Relaxed structures: Cmc21 Si2N2O(010) on P63/mmc LiNbO2(0001)

1 cell of Si2N2O(010) on 6 of LiNbO2(0001), with [001] along [01-10]; the film is strained by +3.5% and −2.1% in the plane and +0.2% along its normal. The learned potential PET-MAD placed the film on the substrate, for up to three pairs of terminations. DFT then relaxed up to 6 Å on each side of the interface, with the rest of the substrate held and the rest of the film rigid, and the same atoms of each slab alone.

The interface (24 Li, 28 N, 24 Nb, 62 O and 28 Si atoms), relaxed in r2SCAN+rVV10:
166
Lattice="-4.3442 -2.5081 0 4.3442 -7.5244 0 0 0 53.76" pbc="T T F"
Li -1.404 -7.502 7.024
Li -2.852 -4.994 7.024
Li -4.3 -2.486 7.024
O -0.019 -6.701 7.931
O 2.926 -6.673 7.858
O -1.467 -4.193 7.931
O 1.478 -4.165 7.858
O -2.915 -1.685 7.931
O 0.03 -1.656 7.858
Nb 0.013 -8.356 9.244
Nb 1.438 -5.859 9.182
Nb -1.435 -5.847 9.244
Nb -0.01 -3.351 9.182
Nb -2.883 -3.339 9.244
Nb -1.458 -0.843 9.182
O 2.885 -6.695 10.521
O 1.437 -4.187 10.521
O -0.012 -1.679 10.521
O 0.017 -6.68 10.556
O -1.432 -4.172 10.556
O -2.88 -1.664 10.556
Li 1.461 -7.519 11.788
Li 0.013 -5.011 11.788
Li 2.896 -5.022 11.795
Li -1.435 -2.503 11.788
Li 1.448 -2.514 11.795
Li 0 -0.006 11.795
O 0 -8.361 13.059
O -1.448 -5.852 13.059
O 1.448 -5.852 13.059
O -2.896 -3.344 13.059
O 0 -3.344 13.059
O -1.448 -0.836 13.059
Nb 0 -6.688 14.383
Nb 2.896 -6.688 14.383
Nb -1.448 -4.18 14.383
Nb 1.448 -4.18 14.383
Nb -2.896 -1.672 14.383
Nb 0 -1.672 14.383
O 0 -8.361 15.706
O -1.448 -5.852 15.706
O 1.448 -5.852 15.706
O -2.896 -3.344 15.706
O 0 -3.344 15.706
O -1.448 -0.836 15.706
Li 1.448 -7.524 16.974
Li 0 -5.016 16.974
Li 2.896 -5.016 16.974
Li -1.448 -2.508 16.974
Li 1.448 -2.508 16.974
Li 0 0 16.974
O 0 -6.688 18.242
O 2.896 -6.688 18.242
O -1.448 -4.18 18.242
O 1.448 -4.18 18.242
O -2.896 -1.672 18.242
O 0 -1.672 18.242
Nb 0 -8.361 19.566
Nb -1.448 -5.852 19.566
Nb 1.448 -5.852 19.566
Nb -2.896 -3.344 19.566
Nb 0 -3.344 19.566
Nb -1.448 -0.836 19.566
O 0 -6.688 20.889
O 2.896 -6.688 20.889
O -1.448 -4.18 20.889
O 1.448 -4.18 20.889
O -2.896 -1.672 20.889
O 0 -1.672 20.889
Li 1.456 -7.515 22.163
Li 4.343 -7.524 22.165
Li 0.01 -5.012 22.167
Li 2.892 -5.014 22.165
Li -1.44 -2.501 22.166
Li 1.447 -2.51 22.167
O 0.007 -8.356 23.422
O -1.447 -5.846 23.429
O 1.464 -5.837 23.436
O -2.9 -3.342 23.437
O -1.434 -0.829 23.446
O 0.01 -3.335 23.452
Nb 1.449 -9.187 24.745
Nb 0.007 -6.688 24.741
Nb -1.451 -4.177 24.746
Nb 2.916 -6.67 24.767
Nb 1.467 -4.17 24.778
Nb 0.01 -1.665 24.779
O 0.027 -8.323 26.003
O -1.414 -5.845 26.014
O -2.883 -3.323 26.021
O 2.881 -8.359 26.059
O 1.465 -5.852 26.052
O -0.032 -3.367 26.081
Li -0.007 -5.135 27.144
Li -1.506 -2.51 27.052
Li 1.71 -7.401 27.422
O 3.65 -6.621 28.63
Si -1.058 -7.475 28.72
N 0.263 -6.459 28.707
N -2.244 -2.037 28.81
Si -3.78 -2.506 29.057
O -0.379 -3.941 29.548
Si 0.513 -5.302 29.912
Si -1.079 -2.511 29.944
N 2.191 -4.811 30.077
N 0.189 -1.285 30.1
N -0.025 -5.923 31.459
N -1.88 -2.687 31.487
Si -1.65 -6.533 31.551
Si -3.203 -3.807 31.593
O -2.683 -5.309 31.815
O 1.72 -7.77 32.352
Si 1.118 -6.297 32.699
Si -1.649 -1.492 32.713
N 2.424 -5.149 32.843
N 0.006 -0.952 32.847
N 0.251 -6.398 34.198
N -2.173 -2.199 34.199
Si -1.041 -7.554 34.34
Si -3.82 -2.742 34.338
O -0.438 -9.014 34.676
O -0.439 -3.998 35.121
Si 0.524 -5.25 35.459
Si -1.04 -2.537 35.46
N 2.17 -4.708 35.6
N 0.252 -1.382 35.6
N -0.001 -5.961 36.948
N -1.921 -2.635 36.947
Si -1.647 -6.504 37.088
Si -3.213 -3.792 37.09
O -2.61 -5.252 37.426
O 1.733 -7.76 37.871
Si 1.132 -6.299 38.21
Si -1.648 -1.488 38.209
N 2.424 -5.144 38.35
N -0.002 -0.946 38.35
N 0.251 -6.398 39.697
N -2.173 -2.199 39.698
Si -1.041 -7.554 39.84
Si -3.82 -2.742 39.838
O -0.438 -9.014 40.176
O -0.439 -3.998 40.621
Si 0.524 -5.25 40.959
Si -1.04 -2.537 40.96
N 2.17 -4.708 41.1
N 0.252 -1.382 41.1
N 0.008 -5.977 42.445
N -1.929 -2.621 42.445
Si -1.646 -6.517 42.593
Si -3.224 -3.783 42.593
O -2.604 -5.247 42.926
O 1.661 -7.801 43.531
Si 1.123 -6.294 43.726
Si -1.647 -1.497 43.727
N 2.449 -5.181 43.829
N -0.019 -0.907 43.831
N 0.146 -6.272 45.196
N -2.115 -2.353 45.198
Si -1.083 -7.533 45.395
Si -3.822 -2.787 45.397
O -0.293 -8.929 45.67
Si 0.611 -5.039 46.255
Si -0.811 -2.566 46.254
N 2.126 -4.621 46.551
N 0.303 -1.46 46.556
O -0.632 -4.109 46.736

The strained slab of Cmc21 Si2N2O(010) alone (28 N, 14 O and 28 Si atoms), relaxed in r2SCAN+rVV10:
70
Lattice="-4.3442 -2.5081 0 4.3442 -7.5244 0 0 0 32" pbc="T T F"
O 3.752 -6.586 6.902
N 0.299 -6.433 7.074
N -2.186 -2.128 7.075
Si -0.794 -7.557 7.386
Si -3.707 -2.513 7.386
O -0.253 -3.882 7.97
Si 0.543 -5.272 8.251
Si -1.059 -2.498 8.251
N 2.254 -4.847 8.454
N 0.165 -1.228 8.453
N 0.003 -5.902 9.815
N -1.874 -2.651 9.815
Si -1.625 -6.491 9.921
Si -3.198 -3.767 9.921
O -2.669 -5.277 10.113
O 1.753 -7.74 10.71
Si 1.143 -6.273 11.055
Si -1.626 -1.478 11.055
N 2.439 -5.111 11.201
N 0.029 -0.937 11.201
N 0.272 -6.377 12.549
N -2.152 -2.178 12.55
Si -1.02 -7.534 12.691
Si -3.799 -2.722 12.69
O -0.417 -8.994 13.027
O -0.418 -3.977 13.473
Si 0.545 -5.229 13.81
Si -1.019 -2.517 13.811
N 2.192 -4.688 13.952
N 0.273 -1.361 13.951
N 0.02 -5.94 15.3
N -1.9 -2.615 15.299
Si -1.626 -6.484 15.439
Si -3.192 -3.771 15.441
O -2.589 -5.232 15.777
O 1.754 -7.74 16.222
Si 1.153 -6.279 16.561
Si -1.627 -1.467 16.56
N 2.445 -5.124 16.701
N 0.019 -0.926 16.701
N 0.272 -6.377 18.048
N -2.152 -2.178 18.049
Si -1.02 -7.534 18.191
Si -3.799 -2.722 18.189
O -0.417 -8.994 18.527
O -0.418 -3.977 18.972
Si 0.545 -5.229 19.31
Si -1.019 -2.517 19.311
N 2.192 -4.688 19.451
N 0.273 -1.361 19.451
N 0.03 -5.957 20.796
N -1.908 -2.601 20.796
Si -1.625 -6.497 20.944
Si -3.203 -3.763 20.944
O -2.583 -5.227 21.277
O 1.682 -7.781 21.882
Si 1.144 -6.274 22.078
Si -1.626 -1.477 22.079
N 2.47 -5.16 22.18
N 0.002 -0.887 22.182
N 0.167 -6.252 23.547
N -2.094 -2.332 23.549
Si -1.062 -7.513 23.747
Si -3.801 -2.767 23.748
O -0.271 -8.908 24.021
Si 0.632 -5.018 24.606
Si -0.79 -2.546 24.605
N 2.147 -4.601 24.902
N 0.324 -1.44 24.908
O -0.611 -4.088 25.087

The interface (24 Li, 28 N, 24 Nb, 62 O and 28 Si atoms), relaxed in r2SCAN+rVV10:
166
Lattice="-4.3442 -2.5081 0 4.3442 -7.5244 0 0 0 53.76" pbc="T T F"
Li -1.404 -7.502 6.827
Li -2.852 -4.994 6.827
Li -4.3 -2.486 6.827
O -0.019 -6.701 7.734
O 2.926 -6.673 7.66
O -1.467 -4.193 7.734
O 1.478 -4.165 7.66
O -2.915 -1.685 7.734
O 0.03 -1.656 7.66
Nb 0.013 -8.356 9.047
Nb 1.438 -5.859 8.985
Nb -1.435 -5.847 9.047
Nb -0.01 -3.351 8.985
Nb -2.883 -3.339 9.047
Nb -1.458 -0.843 8.985
O 2.885 -6.695 10.323
O 1.437 -4.187 10.323
O -0.012 -1.679 10.323
O 0.017 -6.68 10.358
O -1.432 -4.172 10.358
O -2.88 -1.664 10.358
Li 1.461 -7.519 11.591
Li 0.013 -5.011 11.591
Li 2.896 -5.022 11.598
Li -1.435 -2.503 11.591
Li 1.448 -2.514 11.598
Li 0 -0.006 11.598
O 0 -8.361 12.862
O -1.448 -5.852 12.862
O 1.448 -5.852 12.862
O -2.896 -3.344 12.862
O 0 -3.344 12.862
O -1.448 -0.836 12.862
Nb 0 -6.688 14.185
Nb 2.896 -6.688 14.185
Nb -1.448 -4.18 14.185
Nb 1.448 -4.18 14.185
Nb -2.896 -1.672 14.185
Nb 0 -1.672 14.185
O 0 -8.361 15.509
O -1.448 -5.852 15.509
O 1.448 -5.852 15.509
O -2.896 -3.344 15.509
O 0 -3.344 15.509
O -1.448 -0.836 15.509
Li 1.448 -7.524 16.777
Li 0 -5.016 16.777
Li 2.896 -5.016 16.777
Li -1.448 -2.508 16.777
Li 1.448 -2.508 16.777
Li 0 0 16.777
O 0 -6.688 18.045
O 2.896 -6.688 18.045
O -1.448 -4.18 18.045
O 1.448 -4.18 18.045
O -2.896 -1.672 18.045
O 0 -1.672 18.045
Nb 0 -8.361 19.368
Nb -1.448 -5.852 19.368
Nb 1.448 -5.852 19.368
Nb -2.896 -3.344 19.368
Nb 0 -3.344 19.368
Nb -1.448 -0.836 19.368
O 0 -6.688 20.692
O 2.896 -6.688 20.692
O -1.448 -4.18 20.692
O 1.448 -4.18 20.692
O -2.896 -1.672 20.692
O 0 -1.672 20.692
Li 1.457 -7.526 21.975
Li 0.005 -5.012 21.966
Li 2.891 -5.023 21.972
Li -1.445 -2.504 21.976
Li 1.439 -2.51 21.971
Li 0 -0.003 21.981
O -0.006 -8.376 23.246
O -1.446 -5.857 23.217
O 1.463 -5.857 23.245
O -2.907 -3.341 23.237
O 0.009 -3.334 23.236
O -1.449 -0.838 23.267
Nb 0.001 -6.69 24.538
Nb -1.448 -4.184 24.536
Nb 2.899 -6.693 24.593
Nb 1.464 -4.172 24.569
Nb -2.908 -1.68 24.573
Nb 0.004 -1.671 24.586
O 0 -8.338 25.84
O -1.402 -5.822 25.787
O -2.871 -3.37 25.841
O 1.431 -5.863 25.86
O -0.001 -3.349 25.854
O -1.495 -0.867 25.907
Li 1.318 -7.497 26.964
Li -1.448 -2.627 26.983
Li 0.024 -4.981 27.116
O 1.727 -4.007 28.02
Si -2.827 -4.862 28.339
N 0.209 -6.769 28.499
N -1.424 -3.984 28.476
Si -1.327 -7.297 28.576
N 2.55 -5.847 29.79
N 0.558 -2.424 29.776
Si 0.851 -6.282 29.987
Si -0.68 -3.661 29.95
O 0.1 -4.966 30.562
O -0.106 -0.086 30.741
Si -0.658 -8.658 31.08
Si -3.465 -3.829 31.062
N 0.626 -7.503 31.201
N -1.833 -3.267 31.195
N 2.781 -6.226 32.549
N 0.358 -2.038 32.549
Si 1.493 -7.391 32.698
Si -1.292 -2.576 32.684
O -2.247 -1.32 33.049
O 2.087 -3.831 33.479
Si -1.291 -7.588 33.811
Si -2.855 -4.875 33.812
N 0.356 -7.046 33.952
N -1.563 -3.72 33.952
N 2.529 -5.791 35.3
N 0.609 -2.465 35.299
Si 0.882 -6.334 35.44
Si -0.683 -3.622 35.442
O -0.081 -5.082 35.778
O -0.082 -0.065 36.223
Si -0.683 -8.637 36.562
Si -3.463 -3.826 36.561
N 0.609 -7.482 36.702
N -1.817 -3.284 36.702
N 2.781 -6.227 38.049
N 0.356 -2.028 38.05
Si 1.489 -7.384 38.191
Si -1.29 -2.572 38.19
O -2.253 -1.32 38.528
O 2.09 -3.828 38.973
Si -1.291 -7.588 39.311
Si -2.855 -4.875 39.312
N 0.356 -7.046 39.452
N -1.563 -3.72 39.452
N 2.529 -5.791 40.8
N 0.609 -2.465 40.799
Si 0.882 -6.334 40.94
Si -0.683 -3.622 40.941
O -0.081 -5.082 41.277
O -0.076 -0.062 41.702
Si -0.685 -8.642 42.058
Si -3.465 -3.823 42.058
N 0.607 -7.483 42.2
N -1.816 -3.283 42.199
N 2.79 -6.255 43.546
N 0.34 -2.007 43.546
Si 1.499 -7.401 43.675
Si -1.298 -2.551 43.674
O -2.306 -1.349 44.022
O -2.122 -6.258 44.249
Si -1.341 -7.581 44.808
Si -2.874 -4.918 44.809
N -1.597 -3.717 44.948
N 0.339 -7.081 44.951
Si 0.873 -6.069 46.161
Si -0.453 -3.758 46.159
N 2.402 -5.616 46.269
N 0.699 -2.656 46.27
O -0.35 -5.234 46.864

The strained slab of Cmc21 Si2N2O(010) alone (28 N, 14 O and 28 Si atoms), relaxed in r2SCAN+rVV10:
70
Lattice="-4.3442 -2.5081 0 4.3442 -7.5244 0 0 0 32" pbc="T T F"
O 1.857 -3.982 6.511
N 0.264 -6.894 7.092
N -1.46 -3.905 7.093
Si -1.269 -7.33 7.212
Si -2.603 -5.015 7.213
N 2.534 -5.838 8.42
N 0.59 -2.468 8.42
Si 0.851 -6.339 8.555
Si -0.686 -3.674 8.555
O 0.071 -5.014 9.108
O -0.117 -0.106 9.343
Si -0.656 -8.666 9.697
Si -3.454 -3.817 9.698
N 0.632 -7.518 9.824
N -1.816 -3.274 9.824
N 2.794 -6.24 11.172
N 0.372 -2.041 11.173
Si 1.501 -7.4 11.315
Si -1.279 -2.582 11.315
O -2.236 -1.329 11.672
O 2.1 -3.842 12.098
Si -1.276 -7.599 12.435
Si -2.839 -4.887 12.436
N 0.371 -7.058 12.576
N -1.547 -3.731 12.576
N 2.544 -5.802 13.924
N 0.624 -2.477 13.923
Si 0.897 -6.346 14.064
Si -0.668 -3.633 14.065
O -0.065 -5.094 14.402
O -0.066 -0.077 14.847
Si -0.667 -8.649 15.185
Si -3.448 -3.837 15.185
N 0.625 -7.494 15.326
N -1.801 -3.295 15.326
N 2.796 -6.239 16.673
N 0.372 -2.04 16.674
Si 1.504 -7.395 16.815
Si -1.275 -2.583 16.813
O -2.237 -1.331 17.151
O 2.106 -3.839 17.596
Si -1.276 -7.599 17.934
Si -2.839 -4.887 17.935
N 0.371 -7.058 18.076
N -1.547 -3.731 18.075
N 2.544 -5.802 19.424
N 0.624 -2.477 19.423
Si 0.897 -6.346 19.563
Si -0.668 -3.633 19.565
O -0.065 -5.094 19.901
O -0.061 -0.073 20.326
Si -0.669 -8.653 20.682
Si -3.45 -3.835 20.681
N 0.623 -7.495 20.823
N -1.801 -3.295 20.823
N 2.806 -6.266 22.17
N 0.355 -2.018 22.17
Si 1.515 -7.412 22.298
Si -1.283 -2.563 22.298
O -2.291 -1.36 22.645
O -2.107 -6.269 22.873
Si -1.325 -7.593 23.431
Si -2.859 -4.93 23.433
N 0.355 -7.093 23.575
N -1.582 -3.728 23.572
Si 0.889 -6.08 24.785
Si -0.437 -3.77 24.782
N 2.418 -5.627 24.892
N 0.715 -2.668 24.894
O -0.334 -5.245 25.488
